Relaxed surfaces of Ag3MnI6O18 (P-1)

Miller indices refer to the conventional cell with roughly a = 6.6 Å, b = 6.9 Å, c = 10.0 Å, alpha = 73.5°, beta = 72.2°, gamma = 81.3°. A slab's termination, or an adsorbate's site, needn't be the most stable one. Unless it was free, the lattice is the bulk crystal's, which may come from another functional.

A (110) slab (9 Ag, 18 I, 3 Mn and 54 O atoms, net moment 12 μB), relaxed in r2SCAN with the first 35 atoms held:
84
Lattice="8.8413 0 0 -0.0466 10.0172 0 0 0 28.8309" pbc="T T F"
O 0.999 8.036 11.661
O 6.758 9.31 11.776
O 4.663 7.452 11.898
I 4.23 5.661 12.105
O 3.912 9.967 12.095
I 3.084 1.614 12.234
O 2.141 3.82 12.458
Ag 7.633 6.917 12.914
O 5.733 5.192 12.984
Ag 6.675 2.969 13.226
O 8.575 4.694 13.156
O 3.326 6.066 13.683
I 2.383 8.272 13.906
I 1.237 4.225 14.036
O 1.508 9.937 14.046
O 0.804 2.434 14.242
O 7.55 0.576 14.364
O 4.468 1.85 14.48
I 5.998 9.584 14.627
O 1.049 7.282 14.664
O 6.773 7.954 14.901
O 3.558 8.427 15.276
Mn 0.651 0.923 15.419
Ag 5.048 5.932 15.419
O 6.539 3.436 15.563
O 3.323 3.91 15.938
I 4.099 2.279 16.212
O 0.206 4.581 16.175
O 5.628 10.013 16.359
O 2.593 1.27 16.475
O 0.451 9.429 16.597
O 8.589 1.927 16.793
I 0.018 7.639 16.803
I 7.714 3.591 16.933
O 6.77 5.798 17.156
O 0.904 4.969 7.191
I 8.646 3.562 7.4
O 6.603 1.85 7.723
O 0.962 2.428 8.181
O 4.029 2.617 8.34
Ag 2.477 0.752 8.69
O 7.797 4.174 8.923
Ag 2.637 4.253 8.972
I 5.59 2.161 9.171
I 6.568 6.345 9.196
O 5.672 7.941 9.325
O 4.988 0.428 9.493
O 2.812 8.632 9.603
O 8.627 9.73 9.758
O 5.321 5.226 9.879
I 1.344 7.607 9.935
O 2.187 6.02 10.3
O 7.763 6.468 10.542
Mn 4.859 8.988 10.721
Ag 0.346 3.786 10.797
O 1.878 1.475 10.884
O 7.571 1.897 11.167
I 8.335 0.254 11.449
O 4.392 2.612 11.48
O 4.4 6.918 17.738
O 1.498 7.187 17.737
Ag 3.457 9.086 17.677
Ag 2.528 5.063 17.924
O 7.858 8.028 18.321
I 7.094 0.223 18.665
I 5.804 6.281 18.668
O 6.325 1.992 18.752
O 5.062 4.605 18.866
O 0.399 3.78 19.123
O 3.708 2.136 19.289
O 5.725 9.388 19.505
I 1.986 1.408 19.609
O 2.414 9.683 19.841
O 8.378 0.39 19.944
Mn 5.32 2.903 20.014
Ag 0.77 7.995 20.052
O 8.2 5.988 20.431
O 2.272 5.365 20.591
I 8.655 4.275 20.761
O 6.968 3.538 20.878
O 4.786 6.449 21.167
O 1.669 2.02 21.251
O 4.376 3.628 21.549
I 3.612 5.27 21.803

A (11-1) slab (9 Ag, 18 I, 3 Mn and 54 O atoms, net moment 12 μB), relaxed in r2SCAN with the first 31 atoms held:
84
Lattice="8.8413 0 0 -4.258 12.8817 0 0 0 25.72" pbc="T T F"
O 4.663 10.796 10.854
Ag 0.418 7.109 11.033
O 5.016 3.423 11.213
O -0.162 2.966 11.647
I 4.23 9.203 11.699
O 5.766 1.01 11.947
O 2.92 1.738 12.004
Ag -1.208 10.668 11.995
O 1.909 4.838 12.077
O 4.417 6.127 12.229
O -1.307 5.416 12.253
I 2.383 12.291 12.424
I 1.414 0.894 12.616
O 2.141 7.618 12.699
O 5.733 9.087 12.689
Mn 4.862 2.446 12.86
O -0.266 8.686 13.031
O 3.326 10.155 13.021
I -0.531 3.997 13.103
I 3.084 5.482 13.296
O 1.049 11.646 13.491
O -2.068 12.357 13.467
O 7.816 0.054 13.643
O 6.805 3.153 13.716
Ag -2.166 7.105 13.725
O 3.959 3.881 13.773
I 1.237 8.57 14.021
O 1.045 1.925 14.073
O 4.709 1.468 14.507
Ag 5.048 10.664 14.687
O 0.804 6.977 14.866
O 1.075 6.612 7.245
O -0.413 12.116 7.829
Ag 4.515 3.32 7.917
I -0.15 5.592 8.078
O -3.244 10.49 8.104
O 2.843 1.846 8.289
O -0.395 2.428 8.259
O 3.03 11.194 8.311
O 5.859 1.361 8.488
I -2.291 8.976 8.571
I 1.464 10.427 8.884
O -1.034 6.903 9.024
O 6.406 4.277 9.058
Ag 2.674 6.955 9.136
Mn 4.707 11.822 9.129
I 3.458 0.367 9.159
O 3.957 5.162 9.444
I 7.261 1.955 9.501
O 0.85 5.106 9.498
O 5.316 8.133 9.594
O -2.473 12.626 9.703
O 2.147 9.025 9.838
O -1.108 9.611 9.778
O 8.028 0.308 10.006
Ag 2.083 3.278 10.216
O 0.974 11.427 10.292
I 5.473 5.062 10.463
O 4.484 6.394 15.275
I 0.037 12.762 15.395
O 1.639 4.538 15.57
Ag 7.589 1.546 15.72
O 3.296 8.738 15.844
O -0.965 5.136 15.872
O -2.27 8.199 15.885
O 0.198 9.564 16.081
O -4.102 12.634 16.15
I 2.516 2.972 16.243
O 1.606 12.646 16.28
I 6.202 4.443 16.496
Mn 0.694 5.853 16.515
Ag 2.794 10.802 16.632
O 3.314 0.672 16.71
O -2.181 10.905 16.687
I 3.977 7.294 16.757
I -1.063 8.75 17.109
O 3.859 3.761 17.156
O 2.41 6.517 17.286
O 6.855 3.023 17.369
O 1.324 2.576 17.502
O -0.179 7.197 17.561
I -3.15 12.163 17.613
O 5.837 5.68 17.752
O 4.473 11.077 18.37
